Relaxed surfaces of Ga2Li4Al (R-3m)

Miller indices refer to the conventional cell with roughly a = 4.4 Å, c = 18.7 Å. A slab's termination, or an adsorbate's site, needn't be the most stable one. Unless it was free, the lattice is the bulk crystal's, which may come from another functional.

A (10-11) slab (4 Al, 8 Ga and 16 Li atoms), relaxed in r2SCAN:
28
Lattice="4.4365 0 0 -2.2183 6.3845 0 0 0 28.5402" pbc="T T F"
Li 2.218 1.774 6.922
Li 0 5.011 7.203
Ga 0 2.629 8.169
Al 0 0.112 8.373
Ga 2.218 3.908 8.863
Li 2.218 1.364 9.617
Li 0 4.955 10.033
Li 0 2.192 10.859
Li 2.218 5.879 11.201
Ga 2.218 3.353 11.906
Al 2.218 0.778 12.321
Ga 0 4.571 12.848
Li 0 2.026 13.504
Li 2.218 5.738 13.887
Li 2.218 2.959 14.653
Li 2.218 0.286 15.036
Ga 0 4.125 15.692
Al 0 1.534 16.219
Ga 2.218 5.344 16.634
Li 2.218 2.817 17.339
Li 2.218 0.12 17.681
Li 0 3.742 18.507
Li 0 0.948 18.924
Ga 2.218 4.788 19.677
Al 2.218 2.2 20.168
Ga 0 6.067 20.371
Li 0 3.686 21.337
Li 0 0.538 21.618

A (01-12) slab (4 Al, 8 Ga and 16 Li atoms), relaxed in r2SCAN:
28
Lattice="4.4365 0 0 0 6.7588 0 0 0 27.8725" pbc="T T F"
Li 0 4.159 6.75
Li 0 0.865 7.496
Ga 2.218 2.772 7.586
Al 2.218 5.215 8.436
Li 0 3.112 9.174
Ga 2.218 0.928 9.426
Li 0 5.834 9.885
Li 2.218 3.302 10.533
Ga 0 1.366 11.195
Li 2.218 5.925 11.505
Al 0 3.858 12.083
Li 2.218 1.764 12.739
Ga 0 6.285 13.121
Li 2.218 4.321 13.684
Li 0 1.916 14.188
Ga 2.218 6.711 14.751
Li 0 4.473 15.133
Al 2.218 2.379 15.79
Li 0 0.312 16.367
Ga 2.218 4.871 16.678
Li 0 2.935 17.339
Li 2.218 0.403 17.987
Ga 0 5.31 18.446
Li 2.218 3.125 18.699
Al 0 1.022 19.436
Ga 0 3.465 20.287
Li 2.218 5.372 20.377
Li 2.218 2.078 21.122

A (20-25) slab (7 Al, 14 Ga and 28 Li atoms), relaxed in r2SCAN with the first 20 atoms held:
49
Lattice="4.4365 0 0 -2.2183 14.0531 0 0 0 26.9049" pbc="T T F"
Ga 0 10.236 11.166
Li 2.218 1.494 11.325
Li 2.218 6.408 11.687
Ga 2.218 11.72 11.845
Li 0 2.673 12.16
Al 0 7.902 12.361
Li 0 13.131 12.562
Ga 2.218 4.084 12.876
Li 2.218 9.396 13.035
Li 0 0.256 13.397
Ga 0 5.568 13.555
Li 0 10.575 13.87
Al 2.218 1.751 14.071
Li 2.218 6.98 14.272
Ga 2.218 11.986 14.586
Li 0 3.245 14.745
Li 0 8.158 15.107
Ga 0 13.47 15.265
Li 2.218 4.424 15.58
Al 2.218 9.653 15.781
Li 0 7.485 7.032
Ga 2.218 8.687 7.954
Li 0 4.478 8.058
Li 2.217 11.55 8.165
Ga -0.001 10.013 8.454
Li 2.22 1.05 8.621
Al 2.219 6.243 8.809
Ga 0.002 2.336 9.547
Li 0.001 7.682 9.669
Ga 2.22 3.761 9.835
Li 0.001 12.404 9.835
Al 2.217 13.995 10.433
Li 2.219 8.955 10.518
Li 0.001 5.134 10.756
Li 0 0.811 15.905
Li 0 11.148 16.398
Ga 0 5.88 16.47
Li 2.217 1.945 16.83
Ga 2.218 7.355 16.939
Li 2.218 12.357 17.344
Al -0.002 3.49 17.631
Li -0.001 8.567 17.759
Ga -0.001 13.71 18.18
Li 2.216 5.228 18.349
Ga 0 1.111 18.541
Li 2.219 9.745 18.8
Al 0.002 11.307 19.084
Li 2.217 2.274 19.495
Li 2.221 12.948 20.024

A (11-20) slab (5 Al, 10 Ga and 20 Li atoms), relaxed in r2SCAN:
35
Lattice="6.7588 0 0 -2.9122 7.1111 0 0 0 22.9331" pbc="T T F"
Li 4.744 1.846 6.755
Li -0.898 5.265 6.755
Ga 2.407 0.916 7.043
Li 0.706 2.928 6.956
Li 3.141 4.183 6.956
Ga 1.439 6.195 7.043
Al 0 0 7.222
Al -1.456 3.556 8.933
Ga 2.857 2.568 9.219
Ga 0.989 4.543 9.219
Li 4.678 0.598 9.269
Li 0.482 1.607 9.32
Li 3.364 5.504 9.32
Li -0.831 6.513 9.269
Al 0 0 11.467
Ga 2.465 0.99 11.467
Li 4.874 2.076 11.467
Li 0.692 3.017 11.467
Li 3.154 4.094 11.467
Li -1.027 5.035 11.467
Ga 1.382 6.121 11.467
Li 0.482 1.607 13.613
Li 3.364 5.504 13.613
Li 4.678 0.598 13.664
Ga 2.857 2.568 13.714
Ga 0.989 4.543 13.714
Li -0.831 6.513 13.664
Al -1.456 3.556 14
Al 0 0 15.711
Ga 2.407 0.916 15.89
Ga 1.439 6.195 15.89
Li 0.706 2.928 15.977
Li 3.141 4.183 15.977
Li 4.744 1.846 16.178
Li -0.898 5.265 16.178
